Relaxed point defects in CdInBr3 (Cmcm)

Each is one defect in a periodic cell, named by the atoms that it adds and removes. Nearby atoms may have rearranged, and its site needn't be the most stable one. Unless it was free, the lattice is the bulk crystal's, which may come from another functional.

One Br vacancy (Br29Cd10In10, charge +1), relaxed in r2SCAN+rVV10:
49
Lattice="0 0 10.7085 -10.101 -6.8361 0 10.101 -6.8361 0" pbc="T T T"
Cd -6.137 -6.836 0.004
Br -1.998 -11.792 0.447
Br 1.997 -11.791 0.45
Br -4.025 -5.066 0.487
Br 4.025 -5.066 0.489
In -4.012 -10.087 2.726
In 4.011 -10.075 2.735
In 0.002 -10.014 2.696
Br -6.078 -7.671 2.69
Br 6.081 -7.663 2.687
Br -2.012 -7.592 2.65
Br 2.009 -7.587 2.65
In -2.001 -3.159 2.718
In 2.003 -3.161 2.712
Br 0 -0.744 2.688
Br -2.042 -11.786 4.905
Br 2.046 -11.788 4.906
Br -4.005 -4.971 4.889
Br 0 -4.984 4.949
Br 4.005 -4.967 4.888
Cd 0.001 -13.609 5.326
Cd -6.035 -6.808 5.357
Cd -2.022 -6.837 5.391
Cd 2.023 -6.834 5.392
Cd 6.037 -6.804 5.355
Br -4.034 -8.67 5.845
Br 0.002 -8.673 5.796
Br 4.037 -8.666 5.838
Br -2.016 -1.832 5.769
Br 2.017 -1.83 5.768
In 0.005 -3.43 7.826
Br -0.001 -12.897 8.006
In -2.003 -10.469 8.001
In 2.006 -10.477 8.002
Br -6.058 -6.013 8.036
Br 6.057 -6.006 8.034
In -3.98 -3.612 7.985
In 3.982 -3.608 7.986
Br -1.953 -6.003 8.109
Br 1.957 -6.006 8.108
Br -4.215 -8.833 10.223
Br 4.222 -8.832 10.217
Br -0.001 -8.483 10.31
Br -1.969 -1.885 10.254
Br 1.972 -1.883 10.257
Cd 2.284 -7.052 10.633
Cd -2.28 -7.048 10.635
Cd 0 -13.663 10.703
Cd 6.139 -6.837 10.706

One Br vacancy (Br29Cd10In10, charge -1), relaxed in r2SCAN+rVV10:
49
Lattice="0 0 10.7085 -10.101 -6.8361 0 10.101 -6.8361 0" pbc="T T T"
Cd -6.103 -6.836 0.01
Cd 6.1 -6.825 0.013
Br 1.988 -11.853 0.537
Br -1.987 -11.846 0.544
Br -4.033 -4.97 0.493
Br -0.001 -5.022 0.473
Br 4.035 -4.974 0.489
Cd 0.003 -0.198 1.314
In -4.009 -10.181 2.672
In 4.013 -10.174 2.658
In 0.007 -9.979 2.665
Br -6.095 -7.697 2.673
Br 6.103 -7.698 2.672
Br -2.05 -7.642 2.672
Br 2.058 -7.635 2.671
In -1.867 -3.143 2.664
In 1.871 -3.133 2.691
Cd -0.003 -0.198 4.111
Br -2.005 -11.835 4.796
Br 2.01 -11.834 4.788
Br -4.025 -4.963 4.847
Br 0.007 -5.021 4.874
Br 4.034 -4.965 4.855
Cd -6.084 -6.816 5.331
Cd 6.099 -6.831 5.336
Cd -2.03 -6.836 5.382
Cd 2.037 -6.84 5.386
Br -1.923 -1.792 5.686
Br 1.929 -1.771 5.69
Br -4.066 -8.653 5.839
Br 0.001 -8.675 5.82
Br 4.07 -8.655 5.833
Br 0 -12.892 7.982
In -1.859 -10.701 8.021
In 1.862 -10.702 8.009
Br -6.026 -6.035 8.03
Br 6.032 -6.038 8.027
Br -1.989 -5.928 8.029
Br 1.99 -5.927 8.029
In 4.04 -3.563 8.023
In 0.002 -3.206 8.044
In -4.036 -3.562 8.058
Br -4.066 -8.656 10.222
Br 0.005 -8.675 10.235
Br 4.072 -8.656 10.218
Br -1.914 -1.769 10.371
Br 1.92 -1.795 10.374
Cd -2.03 -6.842 10.67
Cd 2.034 -6.838 10.67

One Br vacancy (Br29Cd10In10, charge -2, atomic moments summing to 0.5 μB), relaxed in r2SCAN+rVV10:
49
Lattice="0 0 10.7085 -10.101 -6.8361 0 10.101 -6.8361 0" pbc="T T T"
Br -4.049 -5.055 0.488
Br 0.002 -5.057 0.499
Br 4.046 -5.063 0.482
Br -1.921 -12.003 0.582
Br 1.926 -12.002 0.605
Cd 0.063 -0.265 2.058
In -4.049 -10.211 2.535
In -1.697 -2.964 2.452
In 1.755 -3.02 2.478
In 4.077 -10.181 2.568
In -0.004 -10.097 2.682
Br -6.084 -7.683 2.658
Br -2.045 -7.732 2.659
Br 2.04 -7.736 2.653
Br 6.104 -7.668 2.66
Cd -0.014 -13.493 4.815
Br -3.992 -4.989 4.793
Br -0.001 -5.013 4.757
Br 3.998 -4.982 4.783
Br -2.259 -11.625 4.945
Br 2.261 -11.627 4.939
Cd -6.005 -6.81 5.329
Cd 6.003 -6.809 5.335
Cd -1.995 -6.801 5.378
Cd 1.996 -6.793 5.369
Br -2.101 -1.842 5.689
Br 2.092 -1.834 5.67
Br 0 -8.681 5.847
Br -4.012 -8.618 5.891
Br 4.007 -8.616 5.873
Br -0.002 -13.106 7.711
In -1.913 -10.693 8.016
In 1.904 -10.709 8.023
Br 6.044 -6.045 8.046
Br -1.958 -5.885 8.022
Br 1.958 -5.889 8.018
In -3.978 -3.528 7.97
In 3.968 -3.516 7.973
In 0.002 -2.692 7.989
Br -6.06 -6.06 8.053
Br -3.996 -8.728 10.168
Br -0.002 -8.726 10.244
Br 4.003 -8.729 10.168
Br -2.13 -1.952 10.172
Br 2.132 -1.951 10.184
Cd -2.017 -6.858 10.643
Cd 2.016 -6.867 10.633
Cd -6.079 -6.875 10.706
Cd 6.088 -6.872 10.698

One Cd vacancy (Br30Cd9In10, charge -2), relaxed in r2SCAN+rVV10:
49
Lattice="0 0 10.7085 -10.101 -6.8361 0 10.101 -6.8361 0" pbc="T T T"
Cd 6.156 -6.837 -0.001
Br -2.086 -11.745 0.44
Br 2.086 -11.744 0.44
Br -4.057 -5.026 0.493
Br 0.001 -5.002 0.518
Br 4.055 -5.028 0.493
In 0.001 -10.366 2.474
In -4.018 -10.2 2.574
In 4.019 -10.198 2.571
Br -1.999 -7.753 2.648
Br 2.002 -7.754 2.648
In -1.966 -3.071 2.592
In 1.972 -3.067 2.599
Br -6.043 -7.624 2.68
Br 6.05 -7.628 2.682
Br 0.002 -0.709 2.715
Br 2.074 -11.806 4.848
Br -4.003 -5.009 4.845
Br 0.003 -5.006 4.831
Br 4.008 -5.011 4.847
Br -2.074 -11.811 4.85
Cd -6.027 -6.835 5.351
Cd -1.996 -6.837 5.351
Cd 1.996 -6.837 5.353
Cd 6.027 -6.84 5.354
Cd 0 -0.001 5.352
Br -4.008 -8.663 5.858
Br -0.003 -8.668 5.872
Br 4.003 -8.664 5.86
Br -2.074 -1.868 5.857
Br 2.073 -1.865 5.856
Br -0.003 -12.968 7.992
Br 6.043 -6.05 8.024
Br -6.05 -6.047 8.023
In -1.972 -10.606 8.108
In 1.965 -10.606 8.113
Br -2.003 -5.918 8.054
Br 1.998 -5.92 8.055
In -4.021 -3.475 8.134
In 4.02 -3.476 8.131
In 0.001 -3.301 8.234
Br -0.001 -8.671 10.187
Br -4.056 -8.645 10.212
Br 4.055 -8.647 10.212
Br -2.088 -1.93 10.266
Br 2.087 -1.93 10.265
Cd -6.157 -6.837 10.706
Cd -2.026 -6.834 10.705
Cd 2.025 -6.838 10.705

One In vacancy (Br30Cd10In9, charge -1), relaxed in r2SCAN+rVV10:
49
Lattice="0 0 10.7085 -10.101 -6.8361 0 10.101 -6.8361 0" pbc="T T T"
Cd 0.002 -13.639 0.02
Cd -2.003 -6.866 0.041
Cd 2.007 -6.859 0.037
Cd -6.079 -6.816 0.014
Cd 6.083 -6.81 0.008
Br -2.005 -11.807 0.478
Br 2.011 -11.81 0.478
Br -4.028 -4.995 0.462
Br 0 -4.97 0.464
Br 4.031 -4.989 0.459
In -3.859 -10.077 2.677
In 3.869 -10.061 2.679
Br -6.044 -7.679 2.674
Br -1.951 -7.719 2.676
Br 1.959 -7.706 2.676
Br 6.055 -7.665 2.672
In -2.055 -3.275 2.676
In 2.063 -3.282 2.671
Br 0.004 -0.86 2.673
Br -2.008 -11.81 4.871
Br 2.01 -11.811 4.868
Br -4.029 -4.991 4.887
Br -0.001 -4.971 4.884
Br 4.029 -4.994 4.888
Cd 0.001 -13.639 5.326
Cd -2.006 -6.862 5.313
Cd 2.004 -6.863 5.316
Cd -6.081 -6.814 5.334
Cd 6.081 -6.813 5.336
Br -4.059 -8.675 5.825
Br 4.06 -8.674 5.825
Br -2.012 -1.84 5.827
Br 2.009 -1.842 5.827
Br 0 -8.663 5.908
Br -0.001 -12.833 8.028
In -2.013 -10.394 8.032
In 2.016 -10.404 8.035
Br -6.05 -6.027 8.028
Br -2.044 -6.003 8.031
Br 2.042 -6 8.029
Br 6.046 -6.021 8.027
In -4.034 -3.607 8.033
In -0.002 -3.624 8.029
In 4.031 -3.599 8.023
Br -4.057 -8.678 10.23
Br 0.005 -8.664 10.151
Br 4.061 -8.672 10.234
Br -2.01 -1.841 10.228
Br 2.012 -1.843 10.227

One interstitial Br atom (Br31Cd10In10, charge +1), relaxed in r2SCAN+rVV10:
51
Lattice="0 0 10.7085 -10.101 -6.8361 0 10.101 -6.8361 0" pbc="T T T"
Cd 0.003 -0.218 0.047
Br -2.095 -12.109 0.267
Br 2.102 -12.111 0.268
Br -4.172 -5.016 0.492
Br 0.001 -5.015 0.519
Br 4.18 -5.01 0.491
Br -0.004 -10.99 2.674
In -3.757 -10.49 2.682
In 3.774 -10.487 2.666
In 0.004 -8.552 2.675
Br -5.931 -7.907 2.674
Br 5.941 -7.905 2.674
Br -2.237 -7.339 2.673
Br 2.246 -7.34 2.677
In -2.087 -3.405 2.678
In 2.095 -3.403 2.674
Br 0.004 -1.017 2.672
Br 0.004 -5.017 4.831
Br -4.173 -5.01 4.858
Br 4.176 -5.019 4.856
Br -2.099 -12.111 5.082
Br 2.099 -12.108 5.077
Cd -5.993 -7.088 5.35
Cd 0.003 -0.217 5.296
Cd 5.994 -7.097 5.353
Br -0.003 -8.604 5.53
Cd -2.086 -6.684 5.506
Cd 2.085 -6.687 5.513
Br -3.843 -8.736 5.824
Br 3.84 -8.739 5.832
Br -2.073 -2.082 5.795
Br 2.078 -2.082 5.79
Br 0.003 -13.298 8.027
In -1.982 -10.867 8.029
In 1.985 -10.867 8.03
Br -5.95 -6.248 8.027
Br 5.951 -6.247 8.029
Br -1.963 -5.772 8.025
Br 1.963 -5.775 8.031
In -4.203 -3.522 8.035
In 4.204 -3.524 8.02
In 0.002 -3.206 8.028
Br -3.836 -8.737 10.226
Br 3.847 -8.737 10.233
Br -2.073 -2.083 10.265
Br 2.079 -2.081 10.263
Br 0.01 -8.603 10.53
Cd -2.08 -6.687 10.545
Cd 2.092 -6.681 10.553
Cd -5.989 -7.094 10.705
Cd 5.998 -7.09 10.705

One interstitial Br atom (Br31Cd10In10, charge -1), loosely relaxed in r2SCAN+rVV10:
51
Lattice="0 0 10.7085 -10.101 -6.8361 0 10.101 -6.8361 0" pbc="T T T"
Cd -1.96 -6.734 0.035
Br 4.489 -4.641 0.049
Br -1.977 -11.81 0.225
Br -4.003 -4.887 0.41
Br -0.094 -4.805 0.363
Br 2.049 -11.793 0.498
Br 2.659 -5.814 2.392
In -4.068 -10.067 2.545
In -0.541 -10.503 2.715
In 4.138 -10.507 2.737
Br -6.029 -7.63 2.678
Br 5.996 -7.622 2.687
Br -1.961 -7.523 2.702
In -2.009 -3.07 2.688
In 1.692 -3.012 2.733
Br -0.216 -0.416 2.677
Br 1.772 -8.916 2.817
Br 2.055 -11.855 4.916
Cd 2.03 -7.012 4.852
Br -3.953 -4.974 4.986
Br 0.094 -5.042 4.974
Br -2.078 -11.845 5.112
Br 4.119 -4.931 5.176
Cd -1.957 -6.85 5.392
Cd 6.03 -6.898 5.358
Cd -10.082 -6.835 5.433
Cd -6.022 -6.823 5.395
Br 4.001 -8.682 5.847
Br -4.013 -8.639 5.784
Br -1.964 -1.889 5.788
Br 2.037 -1.821 5.849
Br -0.001 -8.668 6.015
Br 0.086 -12.749 8.025
In -2.105 -10.418 8.027
Br 6.172 -6.19 8.004
Br -6.043 -5.952 8.044
Br -2.03 -5.943 8.036
In 0.095 -3.659 8.04
In 4.146 -3.629 7.958
In 2.057 -10.201 8.107
Br 2.092 -5.984 8.102
In -4.009 -3.544 8.062
Br 0.014 -8.599 10.242
Br 2.065 -1.822 10.24
Br 4.012 -8.617 10.347
Br -3.944 -8.507 10.253
Br -1.991 -1.813 10.271
Cd -10.036 -6.828 10.629
Cd -6.029 -6.777 10.703
Cd 6.058 -6.84 10.7
Cd 2 -6.738 10.705

One interstitial Cd atom (Br30Cd11In10, charge +2), loosely relaxed in r2SCAN+rVV10:
51
Lattice="0 0 10.7085 -10.101 -6.8361 0 10.101 -6.8361 0" pbc="T T T"
Br 2.014 -11.788 0.422
Br -2.116 -11.823 0.487
Br 0.086 -5.133 0.455
Br 3.941 -5.133 0.455
Br -3.954 -4.99 0.484
In -4.098 -10.158 2.631
In 4.094 -10.25 2.635
Br 2.02 -7.729 2.642
Cd 2.007 -5.001 2.615
In -1.964 -3.313 2.628
In -0.06 -10.254 2.669
Br -2.051 -7.792 2.657
Br 6.087 -7.791 2.656
Br -6.029 -7.411 2.67
Br -0.032 -0.578 2.678
In 2.023 -2.267 2.79
Br -2.139 -11.797 4.838
Br 0.084 -5.131 4.838
Br 3.954 -5.135 4.839
Br -3.925 -4.96 4.833
Br 2.017 -11.78 4.906
Cd -2.048 -6.923 5.333
Cd 6.082 -6.926 5.333
Cd -0.049 -13.539 5.43
Cd -6.015 -6.701 5.421
Cd 2.018 -7.128 5.502
Br 2.017 -1.785 5.686
Br -0.087 -8.815 5.814
Br 4.12 -8.817 5.807
Br -4.15 -8.677 5.796
Br -1.916 -1.841 5.8
Br -0.036 -12.723 8.025
In -2.172 -10.375 8.017
In 2.015 -10.351 8.006
Br -1.957 -6.062 8.019
Br 2.014 -6.057 7.995
Br 5.986 -6.071 8.019
Br -6.04 -5.888 8.019
In -0.007 -3.597 8.035
In 4.038 -3.597 8.016
In -3.904 -3.539 8
Br -0.093 -8.822 10.213
Br 4.126 -8.819 10.208
Br -4.155 -8.702 10.238
Br -1.919 -1.863 10.24
Br 2.016 -1.812 10.358
Cd 2.016 -7.144 10.467
Cd -0.015 -13.589 10.615
Cd -6.058 -6.753 10.605
Cd -2.06 -6.934 10.697
Cd 6.087 -6.925 10.697

One interstitial Cd atom (Br30Cd11In10, charge +1, atomic moments summing to 0.6 μB), relaxed in r2SCAN+rVV10:
51
Lattice="0 0 10.7085 -10.101 -6.8361 0 10.101 -6.8361 0" pbc="T T T"
Br -2.143 -11.791 0.434
Br 2.017 -11.776 0.43
Br 0.04 -5.154 0.389
Br 3.991 -5.152 0.393
Br -3.929 -4.949 0.427
In -0.062 -10.313 2.648
In -4.126 -10.091 2.646
Br 2.018 -7.833 2.647
Cd 2.012 -4.991 2.633
In -1.939 -3.256 2.643
In 4.097 -10.315 2.668
Br -2.017 -7.784 2.654
Br 6.051 -7.783 2.656
Br -5.837 -7.265 2.666
In 2.024 -2.196 2.716
Br -0.225 -0.44 2.668
Br -2.144 -11.775 4.89
Br 2.015 -11.776 4.897
Br 3.991 -5.152 4.911
Br 0.038 -5.143 4.91
Br -3.919 -4.945 4.89
Cd -2.049 -6.936 5.338
Cd 6.083 -6.938 5.335
Cd -0.043 -13.553 5.416
Cd -6.029 -6.721 5.415
Cd 2.011 -7.109 5.451
Br -0.073 -8.831 5.817
Br 4.098 -8.833 5.808
Br -4.152 -8.691 5.792
Br -1.918 -1.852 5.798
Br 2.013 -1.762 5.781
Br -0.035 -12.725 8.024
In -2.163 -10.397 8.01
In 2.016 -10.33 8.008
Br -1.989 -6.11 8.014
Br 2.014 -6.125 8.003
Br 6.016 -6.112 8.011
Br -6.035 -5.888 8.02
In 0.011 -3.663 8.035
In 4.017 -3.666 8.003
In -3.905 -3.556 8.008
Br -0.073 -8.838 10.206
Br 4.109 -8.833 10.2
Br -4.152 -8.695 10.232
Br -1.914 -1.86 10.237
Br 2.021 -1.779 10.291
Cd 2.018 -7.122 10.543
Cd -0.025 -13.572 10.63
Cd -6.037 -6.735 10.626
Cd -2.056 -6.941 10.688
Cd 6.085 -6.938 10.685

One interstitial In atom (Br30Cd10In11, charge +3), relaxed in r2SCAN+rVV10:
51
Lattice="0 0 10.7085 -10.101 -6.8361 0 10.101 -6.8361 0" pbc="T T T"
Br 2.026 -11.824 0.444
Br -2.105 -11.842 0.505
Br 0.155 -5.132 0.549
Br -3.932 -4.987 0.499
Br 3.947 -5.138 0.55
In -4.004 -10.18 2.676
In -0.034 -10.197 2.688
In 4.09 -10.22 2.66
Br -2.024 -7.753 2.675
Br 6.11 -7.803 2.674
Br 2.044 -7.595 2.672
Br -5.958 -7.435 2.672
In 2.069 -4.927 2.673
In -2.007 -3.388 2.669
In 2.047 -2.179 2.677
Br -0.061 -0.621 2.679
Br -2.1 -11.843 4.848
Br 0.157 -5.133 4.797
Br 3.95 -5.139 4.797
Br -3.927 -4.987 4.847
Br 2.03 -11.825 4.906
Cd -0.019 -13.579 5.446
Cd 6.127 -6.962 5.356
Cd -2.044 -6.929 5.368
Cd -6.003 -6.728 5.444
Cd 2.032 -7.145 5.617
Br 2.049 -1.838 5.568
Br -0.076 -8.798 5.823
Br 4.132 -8.806 5.808
Br -4.124 -8.69 5.812
Br -1.887 -1.878 5.813
Br 0.017 -12.785 8.032
In -2.122 -10.426 8.035
In 2.029 -10.39 8.028
Br 5.973 -6.062 8.029
Br -1.885 -6.003 8.029
Br 2.051 -5.983 8.029
Br -6.047 -5.927 8.027
In -3.91 -3.547 8.021
In 0.033 -3.497 8.037
In 4.092 -3.517 8.026
Br -0.079 -8.801 10.239
Br 4.132 -8.805 10.241
Br -4.126 -8.69 10.246
Br -1.89 -1.878 10.247
Cd 2.029 -7.148 10.44
Br 2.047 -1.837 10.491
Cd -0.024 -13.578 10.621
Cd -6.009 -6.729 10.609
Cd 6.123 -6.959 10.702
Cd -2.046 -6.931 10.69

One interstitial In atom (Br30Cd10In11, charge +1), relaxed in r2SCAN+rVV10:
51
Lattice="0 0 10.7085 -10.101 -6.8361 0 10.101 -6.8361 0" pbc="T T T"
Br 0.012 -5.174 0.242
Br 3.968 -5.172 0.348
Br 2 -11.72 0.419
Br -3.874 -4.913 0.366
Br -2.189 -11.795 0.454
Br 2.046 -8.034 2.648
In 1.88 -5.028 2.63
In -0.106 -10.408 2.655
In 4.134 -10.44 2.682
In -4.232 -9.962 2.651
Br -2.01 -7.779 2.655
Br 6.078 -7.794 2.66
Br -5.785 -6.939 2.671
In -1.894 -3.182 2.655
In 2.295 -2.089 2.708
Br -0.077 -0.463 2.672
Br -2.19 -11.785 4.876
Br 2.001 -11.723 4.916
Br 3.968 -5.177 4.938
Br 0.01 -5.163 5.037
Br -3.87 -4.923 4.959
Cd -2.083 -6.973 5.334
Cd 6.084 -6.959 5.331
Cd -0.048 -13.52 5.43
Cd 2.011 -7.197 5.395
Cd -6.043 -6.671 5.466
Br -0.117 -8.868 5.802
Br 4.137 -8.865 5.824
Br -4.219 -8.693 5.755
Br -1.883 -1.837 5.78
Br 2.014 -1.707 5.822
Br -0.052 -12.644 8.024
In -2.216 -10.388 8.023
In 1.999 -10.239 8.003
Br 2.019 -6.26 7.988
Br -2.035 -6.195 8.01
Br 6.036 -6.146 8.012
Br -6.031 -5.775 8.027
In 0.029 -3.795 7.997
In 3.969 -3.777 7.995
In -3.824 -3.531 8.027
Br -0.109 -8.866 10.222
Br 4.135 -8.857 10.191
Br -4.212 -8.686 10.266
Br -1.876 -1.837 10.251
Br 2.03 -1.722 10.264
Cd -0.029 -13.535 10.618
Cd 2.013 -7.183 10.56
Cd -6.045 -6.672 10.595
Cd -2.086 -6.969 10.686
Cd 6.085 -6.962 10.698

One interstitial In atom (Br30Cd10In11, charge +2, atomic moments summing to 0.7 μB), loosely relaxed in r2SCAN+rVV10:
51
Lattice="0 0 10.7085 -10.101 -6.8361 0 10.101 -6.8361 0" pbc="T T T"
Br 2.031 -11.786 0.437
Br 0.101 -5.144 0.447
Br 3.994 -5.148 0.445
Br -2.129 -11.806 0.467
Br -3.901 -4.954 0.459
In -0.038 -10.27 2.674
In 4.1 -10.29 2.674
In -4.047 -10.11 2.678
Br -2.001 -7.763 2.672
Br 2.042 -7.807 2.673
Br 6.085 -7.799 2.675
Br -5.904 -7.304 2.673
In 2.059 -4.973 2.674
In -1.97 -3.319 2.669
In 2.048 -2.113 2.677
Br -0.121 -0.493 2.677
Br -2.127 -11.803 4.889
Br 2.032 -11.787 4.913
Br 3.995 -5.153 4.903
Br 0.101 -5.139 4.898
Br -3.898 -4.957 4.885
Cd -0.022 -13.562 5.435
Cd 6.117 -6.962 5.357
Cd -2.033 -6.936 5.363
Cd -6.004 -6.719 5.437
Cd 2.035 -7.151 5.553
Br 2.046 -1.793 5.691
Br -0.072 -8.829 5.835
Br 4.133 -8.839 5.821
Br -4.129 -8.691 5.811
Br -1.885 -1.871 5.813
Br 0.002 -12.748 8.032
In -2.143 -10.422 8.033
In 2.032 -10.358 8.026
Br -1.925 -6.058 8.028
Br 2.046 -6.062 8.029
Br 6.009 -6.101 8.03
Br -6.025 -5.895 8.028
In 0.038 -3.58 8.041
In 4.069 -3.597 8.023
In -3.888 -3.55 8.025
Br -0.07 -8.834 10.227
Br 4.136 -8.836 10.228
Br -4.129 -8.69 10.246
Br -1.883 -1.872 10.248
Br 2.049 -1.793 10.37
Cd 2.036 -7.153 10.504
Cd -0.02 -13.563 10.629
Cd -6.003 -6.718 10.619
Cd 6.115 -6.96 10.703
Cd -2.034 -6.938 10.692

Br in place of one Cd atom (Br31Cd9In10, charge -1), relaxed in r2SCAN+rVV10:
50
Lattice="0 0 10.7085 -10.101 -6.8361 0 10.101 -6.8361 0" pbc="T T T"
Br 0.1 -13.485 0.088
Cd 6.097 -6.83 0.104
Br 1.985 -11.819 0.421
Br -4.013 -4.9 0.437
Br 3.98 -5.176 0.53
Br 0.056 -4.979 0.524
Br -2.51 -11.442 0.561
In -0.188 -10.186 2.542
In 3.995 -10.201 2.588
Br -2.082 -7.68 2.65
Br -6.106 -7.386 2.631
In -4.243 -10.098 2.681
Br 1.967 -7.792 2.676
Br 6.056 -7.845 2.694
In 2.266 -3.184 2.678
In -1.976 -3.422 2.81
Br 0.051 -1.231 3.011
Br -2.173 -11.854 4.671
Br 2.021 -11.772 4.753
Br 0.064 -4.994 4.839
Br 4.045 -5.127 4.915
Br -4.045 -4.925 4.906
Cd 6.075 -6.944 5.349
Cd -2.01 -6.774 5.34
Cd 0.002 -0.025 5.314
Cd 1.999 -6.912 5.357
Cd -6.082 -6.768 5.36
Br 4.017 -8.776 5.818
Br -0.075 -8.707 5.821
Br -4.038 -8.578 5.81
Br -2.044 -1.938 5.922
Br 2.18 -1.858 6.011
Br -0.063 -12.626 7.684
In 1.926 -10.34 7.844
In -2.223 -10.555 8.003
Br 2.043 -5.991 8.034
Br -1.95 -5.884 8.006
Br -6.063 -5.827 8.007
Br 6.101 -6.292 8.067
In 4.206 -3.594 8.081
In -3.974 -3.456 8.088
In 0.152 -3.445 8.184
Br -3.978 -8.478 10.1
Br 4.055 -8.758 10.241
Br -0.047 -8.696 10.175
Br 2.445 -2.152 10.161
Br -1.748 -1.584 10.38
Cd -6.057 -6.834 10.608
Cd 1.997 -6.946 10.685
Cd -1.978 -6.74 10.697

Br in place of one Cd atom (Br31Cd9In10, charge -3), relaxed in r2SCAN+rVV10:
50
Lattice="0 0 10.7085 -10.101 -6.8361 0 10.101 -6.8361 0" pbc="T T T"
Br -2.545 -11.457 0.326
Br 2.539 -11.434 0.352
Br 4.022 -5.165 0.643
Br -4.019 -5.136 0.649
Br 0.014 -4.938 0.571
In -0.007 -11.637 1.962
In 3.997 -10.05 2.716
In -3.996 -10.031 2.685
Br -1.952 -7.784 2.674
Br 1.957 -7.799 2.675
Br -6.121 -7.58 2.709
Br 6.141 -7.615 2.696
In -2.129 -3.363 2.69
In 2.173 -3.342 2.718
Br 0.017 -1.164 3.025
Br -2.116 -11.801 4.732
Br 2.107 -11.794 4.75
Br 0.015 -4.972 4.764
Br -4.021 -5.015 4.887
Br 4.041 -5.033 4.885
Cd 6.08 -6.862 5.342
Cd 0 -0.034 5.347
Cd -6.073 -6.839 5.357
Cd -1.959 -6.806 5.356
Cd 1.967 -6.818 5.364
Br -4 -8.629 5.818
Br 3.993 -8.646 5.825
Br -0.006 -8.654 5.945
Br -2.114 -1.918 5.955
Br 2.134 -1.91 5.967
Br -0.016 -12.57 7.665
In -2.142 -10.368 7.988
In 2.106 -10.359 8.018
Br -6.146 -6.083 8.001
Br 6.139 -6.109 7.986
Br -1.946 -5.799 8.026
Br 1.96 -5.805 8.027
In -4.049 -3.6 8.015
In 4.066 -3.614 8.027
In 0.021 -2.142 8.745
Br 3.997 -8.511 10.029
Br -0.003 -8.678 10.125
Br -3.979 -8.489 10.054
Br -2.545 -2.231 10.334
Br 2.584 -2.227 10.355
Cd -6.098 -6.822 10.707
Cd -1.949 -6.797 10.698
Cd 1.959 -6.827 10.701
Cd 6.104 -6.849 10.7
Br 0.016 -0.026 10.695

Br in place of one Cd atom (Br31Cd9In10, charge -2, atomic moments summing to 0.8 μB), loosely relaxed in r2SCAN+rVV10:
50
Lattice="0 0 10.7085 -10.101 -6.8361 0 10.101 -6.8361 0" pbc="T T T"
Cd -6.016 -6.793 0.076
Br -3.884 -4.987 0.424
Br 3.947 -5.074 0.517
Br 0.035 -4.958 0.492
Br -2.626 -11.784 0.702
Br 3.019 -11.296 1.357
In 0.021 -10.792 2.119
In -1.968 -3.234 2.435
Br 0.035 -0.75 2.448
In 2.059 -3.17 2.514
Br 5.839 -7.903 2.646
Br 2.024 -7.88 2.742
Br -6.045 -7.657 2.709
Br -2.003 -7.713 2.662
In -4.042 -10.072 2.881
In 3.912 -9.939 3.493
Br -2.112 -11.916 4.733
Br -0.049 -4.952 4.715
Br 3.999 -5.13 4.796
Br -4.143 -5.013 4.761
Br 2.063 -11.825 4.892
Cd -0.138 -0.277 4.979
Cd 6.03 -6.874 5.331
Cd -1.994 -6.822 5.314
Cd -6.071 -6.902 5.422
Cd 1.868 -6.793 5.374
Br -2.243 -2.06 5.646
Br 2.16 -2.034 5.689
Br -0.051 -8.643 5.939
Br -3.985 -8.628 5.956
Br 3.919 -8.643 6.076
Br -0.027 -13.459 7.501
In 1.721 -10.731 8.025
Br 6.075 -6.076 7.988
Br -1.963 -5.859 7.965
Br 1.96 -5.79 7.994
Br -6.124 -5.989 8.106
In -3.964 -3.541 8.174
In 4.096 -3.485 8.158
In 0.045 -2.992 8.158
In -1.68 -10.97 8.566
Br 3.91 -8.645 9.954
Br -3.99 -8.613 10.164
Br 0.015 -8.591 10.218
Br -2.089 -1.844 10.232
Br 2.204 -1.848 10.25
Br 0.515 -12.229 10.333
Cd 5.933 -6.997 10.642
Cd 2.001 -6.814 10.643
Cd -1.977 -6.819 10.661

Br in place of one In atom (Br31Cd10In9, charge -2), relaxed in r2SCAN+rVV10:
50
Lattice="0 0 10.7085 -10.101 -6.8361 0 10.101 -6.8361 0" pbc="T T T"
Cd -6.001 -6.932 0.045
Cd 5.968 -6.944 0.052
Cd -0.015 -0.167 0.056
Br -2.05 -12.009 0.307
Br 2.007 -12.002 0.299
Br -4.174 -4.904 0.403
Br 4.148 -4.908 0.392
Br -0.007 -4.781 0.377
Br -0.023 -10.165 2.655
In -2.919 -10.012 2.672
In 2.868 -10.038 2.659
Br -5.973 -7.783 2.673
Br 5.941 -7.813 2.668
Br -2.018 -7.07 2.674
Br 2.013 -7.078 2.669
In -2.219 -3.505 2.67
In 2.207 -3.491 2.672
Br -0.007 -1.022 2.67
Br -4.176 -4.888 4.935
Br 4.145 -4.909 4.945
Br -2.047 -12 5.027
Br 2.002 -11.993 5.036
Br -0.006 -4.776 4.964
Cd -6.003 -6.918 5.295
Cd 5.972 -6.938 5.283
Cd -0.018 -0.164 5.289
Cd -2.014 -6.668 5.399
Cd 1.97 -6.691 5.391
Br 3.857 -8.64 5.85
Br -2.111 -1.946 5.834
Br 2.091 -1.932 5.836
Br -3.896 -8.623 5.852
Br -0.028 -8.47 5.995
Br -0.017 -13.117 8.025
In -1.999 -10.649 8.024
In 1.957 -10.623 8.016
Br 6.013 -6.179 8.024
Br -6.041 -6.131 8.021
Br -2.075 -5.721 8.027
Br 2.051 -5.744 8.023
In 4.203 -3.567 8.018
In -4.214 -3.517 8.022
In -0.001 -3.345 8.026
Br -0.019 -8.465 10.042
Br -3.887 -8.631 10.198
Br 3.858 -8.644 10.197
Br -2.111 -1.945 10.217
Br 2.095 -1.943 10.205
Cd -2.007 -6.676 10.66
Cd 1.976 -6.687 10.659
